Relaxed structures from a DFT study of one Cs atom on free-standing monolayer h-BN with a 21.8° tilt boundary of pentagons and heptagons, with B-B bonds

They can include metastable forms and reference structures, such as a clean host or a free molecule. Learned potentials proposed many of the starting structures, and made any amorphous part.

A slab (B48CsN48, net moment 1 μB), relaxed in r2SCAN+rVV10:
97
Lattice="13.252 0 0 0 19.331 0 0 0 14" pbc="T T F"
N 3.403 9.667 4.618
N 10.03 9.668 4.595
B 4.265 8.559 4.74
B 10.893 8.56 4.72
B 10.893 10.773 4.733
N 5.638 8.952 4.787
N 12.266 8.952 4.777
N 5.638 10.381 4.795
N 12.266 10.381 4.784
B 4.265 10.774 4.753
N 10.401 7.271 4.946
B 2.009 9.666 4.878
B 8.635 9.666 4.858
N 3.774 7.27 4.968
B 0.031 7.983 5.01
B 6.656 7.982 5.008
N 1.44 8.304 5.029
N 8.067 8.304 5.011
N 1.44 11.027 5.043
N 8.067 11.027 5.024
B 0.031 11.348 5.027
B 6.656 11.35 5.024
N 3.774 12.061 4.995
N 10.401 12.06 4.971
B 2.349 7.142 5.12
B 8.975 7.143 5.097
B 2.349 12.188 5.145
B 8.975 12.187 5.12
B 4.748 6.257 5.241
B 11.376 6.262 5.225
N 6.162 6.606 5.203
N 12.789 6.607 5.202
N 6.162 12.724 5.23
N 12.789 12.723 5.23
B 4.748 13.072 5.271
B 11.376 13.067 5.255
B 7.094 5.53 5.443
N 1.88 5.81 5.408
N 8.506 5.809 5.38
N 1.88 13.519 5.441
N 8.506 13.52 5.41
N 10.894 4.947 5.548
B 0.468 5.533 5.458
B 0.469 13.796 5.49
B 7.094 13.798 5.474
B 2.832 4.737 5.65
B 9.459 4.742 5.616
N 4.269 4.944 5.57
N 4.269 14.385 5.605
N 10.894 14.381 5.582
B 9.459 14.586 5.649
N 6.627 4.191 5.739
B 2.832 14.591 5.685
B 5.22 3.877 5.81
B 11.846 3.887 5.798
N 13.25 4.195 5.758
N 6.627 15.137 5.771
N 13.251 15.133 5.791
B 11.846 15.442 5.829
B 5.22 15.452 5.841
B 7.561 3.137 6.028
N 2.354 3.437 6.018
N 8.982 3.436 5.976
N 8.982 15.893 6.006
N 4.762 2.543 6.119
N 11.379 2.549 6.097
B 0.931 3.139 6.071
N 2.354 15.892 6.052
B 0.931 16.191 6.101
B 7.561 16.193 6.055
N 4.762 16.787 6.144
N 11.379 16.781 6.122
B 5.672 1.401 6.306
B 12.302 1.424 6.306
N 7.083 1.79 6.339
B 3.333 2.404 6.303
B 9.955 2.415 6.27
B 3.333 16.927 6.328
B 9.955 16.916 6.293
B 5.672 17.931 6.32
B 12.302 17.908 6.32
N 0.437 1.806 6.406
N 0.437 17.526 6.426
N 7.083 17.542 6.357
N 5.137 0.001 6.461
N 11.749 0.001 6.486
B 3.69 0.002 6.699
B 10.303 0.002 6.685
B 1.446 0.804 6.718
B 8.074 0.829 6.678
N 9.476 1.18 6.741
B 1.446 18.531 6.728
B 8.074 18.506 6.686
N 2.865 1.174 6.763
N 2.865 18.161 6.777
N 9.476 18.155 6.754
Cs 13.027 0.008 9.405

A slab (B48CsN48, net moment 1 μB), relaxed in r2SCAN+rVV10:
97
Lattice="13.252 0 0 0 19.331 0 0 0 14" pbc="T T F"
Cs 8.472 0.009 5.549
N 3.432 9.676 6.246
N 10.058 9.676 6.26
B 4.295 8.569 6.376
B 10.92 8.569 6.386
N 5.669 8.961 6.425
N 12.293 8.961 6.431
N 5.669 10.391 6.426
N 12.293 10.39 6.433
B 4.295 10.783 6.377
B 10.92 10.783 6.388
B 2.037 9.676 6.507
B 8.663 9.676 6.517
N 3.803 7.281 6.604
N 10.429 7.278 6.609
N 3.803 12.071 6.606
N 10.429 12.074 6.613
B 0.059 7.992 6.657
B 6.686 7.991 6.656
N 1.469 8.314 6.661
N 8.095 8.312 6.666
N 1.469 11.038 6.663
N 8.095 11.039 6.669
B 0.059 11.36 6.659
B 6.686 11.361 6.658
N 6.192 6.614 6.847
N 12.816 6.615 6.848
B 9.003 7.149 6.757
B 2.378 7.154 6.754
B 2.378 12.198 6.757
B 9.003 12.202 6.761
B 4.779 6.27 6.881
B 11.404 6.266 6.881
N 6.192 12.737 6.85
N 12.816 12.737 6.852
B 4.779 13.081 6.884
B 11.404 13.086 6.885
N 1.908 5.82 7.036
N 8.535 5.813 7.031
N 1.908 13.532 7.04
N 8.535 13.539 7.036
B 0.497 5.541 7.095
B 7.122 5.536 7.092
B 0.497 13.811 7.099
B 7.122 13.815 7.096
N 10.924 4.948 7.196
N 4.297 4.957 7.204
N 4.297 14.395 7.208
N 10.924 14.403 7.201
B 9.487 4.741 7.271
B 2.862 4.754 7.278
B 2.862 14.598 7.282
B 9.487 14.61 7.276
B 11.876 3.884 7.444
N 0.029 4.2 7.384
N 6.654 4.196 7.38
N 0.029 15.152 7.388
N 6.654 15.156 7.384
B 11.876 15.467 7.449
B 5.248 3.891 7.451
B 5.248 15.46 7.455
N 2.385 3.448 7.634
N 9.01 3.433 7.621
N 2.385 15.904 7.638
N 9.01 15.918 7.626
N 11.416 2.546 7.744
B 0.965 3.148 7.681
B 7.582 3.134 7.688
B 0.965 16.203 7.685
B 7.582 16.218 7.692
N 11.416 16.805 7.747
N 4.783 2.558 7.754
N 4.783 16.794 7.757
B 3.359 2.426 7.93
B 9.987 2.408 7.937
B 3.359 16.926 7.933
B 9.987 16.944 7.94
B 5.699 1.421 7.965
B 12.332 1.411 7.951
N 0.486 1.8 7.985
N 7.099 1.799 8.008
N 0.486 17.552 7.987
N 7.099 17.553 8.011
B 5.699 17.931 7.967
B 12.332 17.941 7.952
N 5.146 0.011 8.095
N 11.792 0.011 8.095
B 3.711 0.011 8.327
B 1.481 0.839 8.321
B 1.481 18.514 8.322
B 10.347 0.011 8.356
B 8.084 0.813 8.45
N 2.878 1.187 8.379
N 9.513 1.18 8.404
N 2.878 18.165 8.381
N 9.513 18.172 8.406
B 8.083 18.54 8.451

A slab (B48CsN48, net moment 1 μB), relaxed in r2SCAN+rVV10:
97
Lattice="13.252 0 0 0 19.331 0 0 0 14" pbc="T T F"
Cs 1.811 0.02 5.546
N 10.03 9.668 6.246
N 3.404 9.668 6.262
B 4.267 8.561 6.396
B 10.894 8.562 6.386
N 5.639 8.954 6.439
N 12.267 8.954 6.431
N 5.639 10.383 6.43
N 12.267 10.384 6.42
B 4.267 10.776 6.382
B 10.894 10.775 6.368
B 2.009 9.669 6.518
B 8.635 9.669 6.509
N 3.775 7.272 6.627
N 10.402 7.275 6.623
B 0.032 11.355 6.647
B 6.657 11.354 6.649
N 3.775 12.068 6.597
N 10.402 12.066 6.588
B 0.032 7.985 6.668
B 6.657 7.986 6.67
N 1.441 8.306 6.676
N 8.067 8.308 6.672
N 1.441 11.033 6.66
N 8.067 11.032 6.654
B 2.349 12.197 6.745
B 8.976 12.193 6.74
B 2.349 7.144 6.774
B 8.976 7.149 6.773
N 6.163 12.732 6.834
N 12.79 12.733 6.831
B 4.75 6.261 6.901
B 11.377 6.266 6.903
N 6.163 6.61 6.868
N 12.79 6.609 6.866
B 4.75 13.081 6.866
B 11.377 13.077 6.863
N 1.881 13.534 7.015
N 8.507 13.527 7.019
B 0.469 5.532 7.113
B 7.095 5.537 7.118
N 1.881 5.808 7.052
N 8.506 5.816 7.061
B 0.469 13.811 7.074
B 7.095 13.806 7.079
N 4.27 4.943 7.218
N 10.896 4.953 7.229
N 4.27 14.399 7.178
N 10.896 14.391 7.184
B 2.833 4.736 7.292
B 9.461 4.75 7.304
B 2.833 14.606 7.253
B 9.461 14.594 7.259
N 0 4.191 7.401
N 6.627 4.196 7.407
N 6.627 15.147 7.367
N 0 15.151 7.361
B 5.222 15.462 7.429
B 11.846 15.456 7.433
B 5.222 3.88 7.465
B 11.846 3.887 7.474
N 2.356 3.428 7.64
N 2.356 15.914 7.604
N 8.983 15.899 7.617
B 0.928 3.128 7.706
B 7.564 3.144 7.703
N 8.983 3.444 7.659
B 0.929 16.213 7.672
B 7.564 16.198 7.667
N 4.762 16.8 7.731
N 11.381 16.788 7.74
N 4.762 2.541 7.759
N 11.381 2.553 7.773
B 9.957 2.42 7.949
B 3.333 16.937 7.923
B 9.957 16.92 7.916
B 5.678 17.934 7.943
B 5.679 1.404 7.96
B 12.297 1.415 7.975
N 0.445 1.792 8.021
N 7.084 1.794 7.999
B 3.333 2.402 7.951
N 0.445 17.547 7.996
N 7.085 17.545 7.975
B 12.297 17.924 7.956
N 5.138 0.003 8.095
N 11.745 0.003 8.095
B 10.309 0.002 8.327
B 8.079 0.83 8.329
B 8.079 18.505 8.316
B 3.693 0.002 8.354
N 2.86 1.171 8.411
N 9.476 1.178 8.391
N 2.859 18.164 8.395
N 9.476 18.156 8.371
B 1.43 18.53 8.443
B 1.43 0.803 8.454

A slab (B48CsN48, net moment 1 μB), relaxed in r2SCAN+rVV10:
97
Lattice="13.252 0 0 0 19.331 0 0 0 14" pbc="T T F"
Cs 2.495 0.009 4.464
N 2.848 18.163 7.344
B 10.296 0.002 7.441
B 1.413 0.801 7.423
N 2.848 1.173 7.356
N 9.46 1.179 7.392
N 9.46 18.156 7.378
B 1.413 18.534 7.414
B 8.064 18.504 7.448
B 3.676 0.002 7.455
B 8.064 0.831 7.458
N 5.124 0.001 7.676
N 11.73 0.001 7.661
N 0.422 17.527 7.734
B 5.662 1.404 7.83
B 12.283 1.414 7.811
N 0.422 1.805 7.752
N 7.068 1.792 7.792
B 3.316 2.407 7.832
B 3.316 16.925 7.808
B 9.942 16.914 7.826
N 7.068 17.54 7.773
B 5.662 17.928 7.816
B 12.283 17.918 7.797
B 9.942 2.417 7.851
N 4.746 2.543 8.013
N 11.363 2.551 8.02
B 0.911 16.199 8.048
N 4.746 16.787 7.989
N 11.363 16.779 7.994
B 0.911 3.131 8.075
B 7.548 3.141 8.1
N 2.34 3.433 8.121
N 8.966 3.439 8.145
N 2.34 15.896 8.09
N 8.966 15.89 8.112
B 7.548 16.189 8.071
B 5.206 3.88 8.325
B 11.83 3.883 8.328
N 13.235 15.135 8.35
B 5.206 15.449 8.294
B 11.83 15.445 8.296
N 6.611 4.192 8.39
N 13.235 4.194 8.382
N 6.611 15.136 8.357
B 2.816 4.736 8.489
B 9.445 4.744 8.507
N 4.254 14.385 8.531
N 10.879 14.38 8.542
B 2.816 14.593 8.456
B 9.445 14.584 8.472
N 4.254 4.943 8.565
N 10.879 4.948 8.578
B 0.452 13.799 8.647
B 0.452 5.53 8.678
B 7.079 5.532 8.687
N 1.865 5.807 8.73
N 8.49 5.81 8.747
N 1.865 13.521 8.698
N 8.49 13.518 8.714
B 7.079 13.796 8.654
B 4.733 6.258 8.894
B 11.361 6.261 8.905
N 6.146 6.606 8.929
N 12.773 6.606 8.931
N 6.146 12.723 8.901
N 12.773 12.723 8.902
B 4.733 13.071 8.863
B 11.361 13.068 8.873
B 2.333 7.141 9.015
B 8.96 7.144 9.033
B 2.333 12.189 8.99
B 8.96 12.186 9.007
B 0.015 7.982 9.123
B 6.641 7.982 9.124
N 1.425 8.304 9.105
N 8.051 8.305 9.119
N 1.425 11.027 9.091
N 8.051 11.026 9.105
B 0.015 11.349 9.105
B 6.641 11.349 9.107
N 3.759 12.061 9.139
N 3.759 7.269 9.166
N 10.385 7.271 9.184
N 10.385 12.06 9.157
N 5.623 8.952 9.345
B 1.993 9.666 9.255
B 8.62 9.666 9.272
N 5.623 10.381 9.337
N 12.25 10.381 9.347
B 4.25 8.559 9.393
B 10.878 8.56 9.411
N 12.25 8.952 9.355
B 4.25 10.774 9.38
B 10.877 10.773 9.397
N 3.387 9.667 9.515
N 10.014 9.668 9.536
